Relaxed point defects in Sb4Se3S3 (Pmc21)

Each is one defect in a periodic cell, named by the atoms that it adds and removes. Nearby atoms may have rearranged, and its site needn't be the most stable one. Unless it was free, the lattice is the bulk crystal's, which may come from another functional.

Pd in place of one Sb atom (PdS18Sb23Se18, charge -1), relaxed in r2SCAN+rVV10:
60
Lattice="0 11.4071 0 0 0 11.6107 11.7391 0 0" pbc="T T T"
Sb 7.834 0.999 0.017
S 1.966 2.466 0.403
Se 0.061 7.044 0.378
Se 3.849 7.038 0.377
Se 7.834 7.162 0.367
S 9.76 2.27 1.04
S 5.92 2.292 1.051
Sb 5.814 8.973 1.335
Sb 9.858 9.004 1.335
Sb 1.96 9.14 1.344
Se 7.824 10.835 2.135
Se 0.04 11.015 2.08
Se 3.89 10.993 2.093
S 1.944 5.107 3.046
S 5.841 5.097 3.08
S 9.788 5.1 3.074
Sb 7.812 3.336 3.704
Sb 3.903 3.369 3.672
Sb 11.724 3.369 3.673
S 0.012 7.906 3.988
S 3.92 7.901 3.984
S 7.829 7.882 3.983
Se 1.938 1.411 4.775
Se 5.859 1.44 4.752
Se 9.763 1.44 4.761
Sb 1.956 6.635 5.066
Sb 5.874 6.642 5.089
Sb 9.774 6.634 5.085
Sb 3.865 10.416 5.723
Sb 11.699 10.402 5.725
Sb 7.785 10.439 5.765
Se 3.894 4.354 6.088
Se 7.809 4.398 6.089
Se 11.718 4.36 6.085
S 1.904 9.201 6.835
S 5.811 9.193 6.845
S 9.726 9.184 6.848
Sb 1.924 2.437 7.188
Sb 5.83 2.435 7.185
Sb 9.755 2.434 7.188
Se 3.891 0.593 7.894
Se 7.801 0.58 7.935
Se 11.706 0.587 7.895
S 1.958 5.994 8.903
S 5.883 6.338 8.907
S 9.777 6.299 8.918
Sb 0.071 7.747 9.516
Sb 3.861 7.81 9.531
Sb 7.825 8.131 9.549
S 4.174 3.455 9.733
S 11.467 3.455 9.8
S 7.813 3.583 9.808
Pd 1.954 4.02 10.234
Se 5.827 9.948 10.516
Se 9.826 9.981 10.534
Se 1.974 10.155 10.57
Sb 5.872 4.726 10.966
Sb 9.74 4.724 10.996
Sb 4.002 0.947 11.406
Sb 11.678 0.949 11.371

Pd in place of one Sb atom (PdS18Sb23Se18, charge +1), relaxed in r2SCAN+rVV10:
60
Lattice="0 11.4071 0 0 0 11.6107 11.7391 0 0" pbc="T T T"
Se 3.896 7.06 0.272
Se 7.81 7.071 0.299
Se 11.729 7.06 0.285
S 1.979 2.29 0.968
S 5.879 2.271 1.024
S 9.811 2.267 1.034
Sb 1.949 9.036 1.335
Sb 5.864 9.033 1.351
Sb 9.791 9.019 1.358
Se 0.003 10.884 2.102
Se 3.895 10.884 2.097
Se 7.82 10.847 2.162
S 1.979 5.025 3.047
S 5.802 5.04 3.126
S 9.868 5.05 3.166
Sb 0.039 3.276 3.618
Sb 3.908 3.266 3.594
Sb 7.85 3.293 3.745
S 0.03 7.85 3.98
S 3.93 7.864 3.958
S 7.849 7.776 4.084
Se 1.981 1.352 4.672
Se 5.918 1.377 4.784
Se 9.769 1.411 4.78
Sb 1.981 6.639 5.065
Sb 5.857 6.571 5.122
Sb 9.809 6.601 5.156
Sb 3.891 10.389 5.646
Sb 0.02 10.369 5.66
Sb 7.826 10.507 5.807
Se 3.725 4.042 6.14
Se 0.234 4.064 6.149
Se 7.814 4.367 6.114
S 1.946 9.144 6.774
S 5.799 9.248 6.846
Pd 1.968 2.37 6.882
S 9.868 9.232 6.876
Sb 5.826 2.407 7.198
Sb 9.851 2.412 7.207
Se 0.248 0.748 7.749
Se 3.666 0.735 7.735
Se 7.849 0.556 7.98
S 5.86 6.345 8.815
S 9.757 6.342 8.83
S 1.936 6.351 8.783
Sb 3.886 8.066 9.478
Sb 7.805 8.068 9.5
Sb 11.71 8.063 9.485
S 3.874 3.546 9.726
S 7.794 3.533 9.792
S 11.691 3.54 9.753
Se 1.951 10.036 10.54
Se 5.859 10.037 10.559
Se 9.773 10.022 10.566
Sb 1.93 4.82 10.811
Sb 5.819 4.8 10.835
Sb 9.758 4.799 10.855
Sb 0.006 1.043 11.52
Sb 3.932 1.028 11.516
Sb 7.838 1.008 11.586

Pd in place of one Sb atom (PdS18Sb23Se18, charge -3), loosely relaxed in r2SCAN+rVV10:
60
Lattice="0 11.4071 0 0 0 11.6107 11.7391 0 0" pbc="T T T"
Sb 7.842 0.914 0.04
Se 0.027 7.114 0.322
Se 3.882 7.113 0.323
Se 7.824 7.097 0.309
S 1.978 2.442 0.943
S 5.877 2.299 1.089
S 9.825 2.279 1.071
Sb 5.789 9.002 1.369
Sb 9.868 9.021 1.378
Sb 1.957 9.067 1.36
Se 3.916 10.882 2.14
Se 11.736 10.896 2.125
Se 7.826 10.872 2.209
S 1.944 5.038 3.088
S 5.882 5.085 3.065
S 9.757 5.079 3.067
Sb 0.017 3.24 3.711
Sb 3.839 3.242 3.706
Sb 7.802 3.385 3.686
S 0.025 7.839 3.992
S 3.915 7.834 3.989
S 7.841 7.882 4.018
Se 1.943 1.369 4.622
Se 5.859 1.385 4.774
Se 9.765 1.388 4.782
Sb 1.961 6.563 5.101
Sb 5.88 6.58 5.083
Sb 9.787 6.579 5.085
Sb 3.875 10.448 5.686
Sb 11.694 10.443 5.694
Sb 7.786 10.404 5.765
Se 3.906 4.321 6.098
Se 11.712 4.326 6.099
Se 7.819 4.378 6.088
S 1.91 9.216 6.786
S 5.8 9.188 6.825
S 9.751 9.186 6.831
Sb 5.824 2.383 7.225
Sb 9.784 2.384 7.232
Sb 1.935 2.472 7.309
Se 3.891 0.558 7.899
Se 11.722 0.555 7.9
Se 7.805 0.529 7.967
S 9.815 6.346 8.841
S 5.829 6.371 8.83
S 1.961 6.339 8.91
Pd 1.934 3.923 9.468
Sb 0.093 7.983 9.486
Sb 3.798 8.01 9.488
Sb 7.815 8.162 9.573
S 4.193 3.306 9.72
S 11.428 3.296 9.742
S 7.803 3.587 9.797
Se 1.957 10.066 10.565
Se 5.898 10.093 10.607
Se 9.757 10.099 10.613
Sb 5.834 4.807 10.835
Sb 9.77 4.785 10.853
Sb 0.04 1.161 11.511
Sb 3.927 1.169 11.546

Pd in place of one Sb atom (PdS18Sb23Se18, charge -2, atomic moments summing to 0.8 μB), loosely relaxed in r2SCAN+rVV10:
60
Lattice="0 11.4071 0 0 0 11.6107 11.7391 0 0" pbc="T T T"
Sb 7.831 0.967 0.053
Se 0.05 7.075 0.332
Se 3.856 7.07 0.324
Se 7.82 7.135 0.343
S 1.968 2.516 0.479
S 5.911 2.287 1.079
S 9.765 2.274 1.074
Sb 1.959 9.114 1.329
Sb 5.803 8.969 1.351
Sb 9.856 8.99 1.356
Se 3.896 10.948 2.107
Se 0.016 10.953 2.094
Se 7.821 10.814 2.163
S 1.944 5.064 3.074
S 5.851 5.1 3.076
S 9.792 5.107 3.066
Sb 3.895 3.319 3.702
Sb 11.732 3.33 3.703
Sb 7.816 3.372 3.713
S 0.018 7.892 3.995
S 3.919 7.883 3.989
S 7.838 7.876 4.014
Se 1.941 1.449 4.785
Se 5.88 1.42 4.753
Se 9.75 1.416 4.774
Sb 1.961 6.631 5.08
Sb 5.884 6.616 5.096
Sb 9.78 6.604 5.099
Sb 3.874 10.437 5.701
Sb 11.696 10.419 5.708
Sb 7.785 10.453 5.774
Se 3.898 4.345 6.108
Se 11.73 4.349 6.114
Se 7.812 4.41 6.104
S 1.913 9.214 6.808
S 5.798 9.202 6.835
S 9.746 9.197 6.841
Sb 5.819 2.424 7.209
Sb 9.79 2.422 7.218
Sb 1.934 2.49 7.281
Se 3.883 0.589 7.896
Se 11.73 0.587 7.898
Se 7.806 0.567 7.954
S 1.956 6.133 8.837
S 5.84 6.347 8.873
S 9.803 6.309 8.883
Sb 0.08 7.819 9.474
Sb 3.803 7.851 9.472
Sb 7.818 8.167 9.57
S 4.263 3.333 9.686
S 11.389 3.352 9.756
S 7.804 3.582 9.803
Pd 1.965 3.928 10.001
Se 5.849 9.992 10.565
Se 9.801 10.002 10.576
Se 1.961 10.134 10.565
Sb 5.85 4.742 10.896
Sb 9.746 4.731 10.931
Sb 11.69 1.037 11.436
Sb 3.981 1.019 11.463

Pd in place of one Sb atom (PdS18Sb23Se18, atomic moments summing to 0.7 μB), relaxed in r2SCAN+rVV10:
60
Lattice="0 11.4071 0 0 0 11.6107 11.7391 0 0" pbc="T T T"
Se 3.893 7.062 0.273
Se 7.812 7.071 0.283
Se 11.738 7.063 0.28
S 1.981 2.282 0.936
S 5.89 2.265 1.028
S 9.81 2.264 1.033
Sb 1.952 9.042 1.338
Sb 5.863 9.028 1.354
Sb 9.789 9.016 1.35
Se 7.821 10.848 2.146
Se 3.914 10.875 2.084
Se 11.725 10.873 2.085
S 1.98 4.99 3.057
S 5.82 5.046 3.126
S 9.849 5.053 3.155
Sb 3.887 3.205 3.637
Sb 0.056 3.218 3.652
Sb 7.847 3.345 3.737
S 3.924 7.86 3.948
S 0.037 7.843 3.961
S 7.855 7.811 4.084
Se 1.974 1.294 4.508
Se 5.922 1.369 4.8
Se 9.761 1.399 4.793
Sb 1.979 6.625 5.04
Sb 5.862 6.582 5.103
Sb 9.812 6.6 5.133
Sb 0.021 10.436 5.708
Sb 3.88 10.454 5.694
Sb 7.823 10.488 5.837
Se 7.813 4.38 6.118
Se 3.722 4.044 6.151
Se 0.232 4.059 6.154
S 1.942 9.165 6.783
Pd 1.966 2.364 6.889
S 5.793 9.246 6.859
S 9.866 9.234 6.887
Sb 5.797 2.411 7.202
Sb 9.864 2.418 7.205
Se 3.672 0.744 7.789
Se 0.241 0.764 7.79
Se 7.845 0.564 7.984
S 1.941 6.344 8.771
S 5.854 6.343 8.823
S 9.763 6.339 8.839
Sb 3.885 8.065 9.476
Sb 7.799 8.073 9.489
Sb 11.709 8.058 9.476
S 3.895 3.551 9.739
S 7.795 3.546 9.795
S 11.678 3.547 9.76
Se 1.952 10.045 10.541
Se 5.862 10.024 10.555
Se 9.774 10.011 10.553
Sb 1.932 4.82 10.802
Sb 5.827 4.809 10.854
Sb 9.76 4.799 10.871
Sb 0.002 1.033 11.503
Sb 3.942 1.024 11.502
Sb 7.841 1.02 11.577

Pd in place of one Sb atom (PdS18Sb23Se18, charge +3), loosely relaxed in r2SCAN+rVV10:
60
Lattice="0 11.4071 0 0 0 11.6107 11.7391 0 0" pbc="T T T"
Sb 0.041 1.028 0.047
Sb 3.832 1.033 0.013
Se 7.816 6.636 0.081
Se 3.819 6.921 0.157
Se 0.045 6.963 0.191
S 5.86 2.267 0.979
S 9.762 2.251 0.988
S 1.962 1.847 1.448
Sb 1.962 8.933 1.396
Sb 5.909 9.062 1.482
Sb 9.739 9.085 1.485
Se 3.998 10.747 2.132
Se 7.808 10.875 2.119
Se 11.654 10.748 2.177
S 1.988 5.078 2.881
S 5.908 5.077 2.98
S 9.804 5.078 2.984
Sb 3.958 3.359 3.641
Sb 7.86 3.36 3.649
Sb 0.019 3.356 3.666
S 7.871 7.888 3.934
S 0.015 7.91 3.978
S 3.986 7.9 3.953
Se 1.985 1.382 4.738
Se 5.871 1.411 4.75
Se 9.837 1.419 4.76
Sb 1.992 6.568 4.928
Sb 5.903 6.589 5.009
Sb 9.821 6.584 5.011
Sb 7.837 10.396 5.712
Sb 0.011 10.419 5.845
Sb 3.913 10.4 5.818
Se 0.041 4.415 6.037
Se 3.92 4.405 6.021
Se 7.852 4.335 6.059
S 1.955 9.094 6.891
S 5.906 9.161 6.853
S 9.736 9.171 6.868
Sb 2.003 2.394 7.113
Sb 5.896 2.423 7.139
Sb 9.808 2.427 7.156
Se 7.845 0.617 7.865
Se 0.038 0.605 7.998
Se 3.932 0.589 7.965
S 5.794 6.344 8.638
S 9.85 6.37 8.646
S 1.922 6.421 9.007
Sb 7.804 8.093 9.321
Sb 3.875 8.148 9.394
Sb 0.016 8.191 9.427
S 7.825 3.555 9.758
S 2.815 3.461 10.075
S 0.769 3.526 10.28
Se 5.906 9.808 10.573
Se 9.714 9.863 10.585
Se 1.967 9.998 10.604
Sb 5.93 4.972 10.686
Sb 9.71 4.988 10.671
Pd 1.91 5.423 11.106
Sb 7.812 1.128 11.452

Pd in place of one Sb atom (PdS18Sb23Se18, charge +2, atomic moments summing to 0.8 μB), relaxed in r2SCAN+rVV10:
60
Lattice="0 11.4071 0 0 0 11.6107 11.7391 0 0" pbc="T T T"
Sb 0.056 1.032 0.032
Sb 3.824 1.028 0.022
Se 7.802 6.622 0.087
Se 3.793 6.908 0.141
Se 0.076 6.937 0.165
S 9.781 2.242 0.998
S 5.848 2.255 0.983
S 1.957 1.881 1.436
Sb 1.949 8.896 1.359
Sb 5.884 9.061 1.467
Sb 9.745 9.092 1.469
Se 3.985 10.729 2.137
Se 7.797 10.868 2.112
Se 11.656 10.737 2.174
S 1.989 5.107 2.984
S 5.905 5.088 3.004
S 9.812 5.094 3.008
Sb 0.031 3.39 3.675
Sb 3.95 3.386 3.659
Sb 7.864 3.363 3.674
S 0.045 7.902 4
S 3.979 7.896 3.987
S 7.877 7.902 3.957
Se 1.985 1.369 4.742
Se 5.874 1.441 4.756
Se 9.841 1.442 4.773
Sb 2.001 6.591 5.041
Sb 5.91 6.614 5.035
Sb 9.838 6.612 5.039
Sb 7.836 10.401 5.719
Sb 3.927 10.44 5.792
Sb 0.006 10.46 5.815
Se 0.029 4.408 6.058
Se 3.937 4.395 6.053
Se 7.856 4.366 6.073
S 1.96 9.189 6.852
S 5.91 9.176 6.855
S 9.737 9.188 6.861
Sb 2 2.4 7.115
Sb 5.917 2.439 7.152
Sb 9.788 2.436 7.175
Se 7.846 0.611 7.895
Se 0.012 0.621 7.988
Se 3.955 0.611 7.957
S 5.78 6.328 8.636
S 9.848 6.338 8.637
S 1.92 6.41 8.802
Sb 0.042 8.102 9.373
Sb 3.825 8.082 9.353
Sb 7.796 8.134 9.36
S 7.811 3.553 9.754
S 2.838 3.416 10.064
S 0.794 3.466 10.215
Se 5.917 9.823 10.579
Se 9.695 9.864 10.583
Se 1.957 9.954 10.585
Sb 5.909 4.965 10.676
Sb 9.701 4.975 10.665
Pd 1.913 5.363 11.079
Sb 7.821 1.09 11.479
